Relaxed crystal structures

LuTaO4 (P2/c), no spin, relaxed in r2SCAN:
{"group": "P2/c", "cell": {"a": 5.067, "b": 5.424, "c": 5.247, "beta": 96.19}, "sites": [["Lu", "2f", 0.5, 0.7316, 0.25], ["Ta", "2e", 0, 0.1963, 0.25], ["O", "4g", 0.2332, 0.9345, 0.5029], ["O", "4g", 0.252, 0.4178, 0.4039]]}
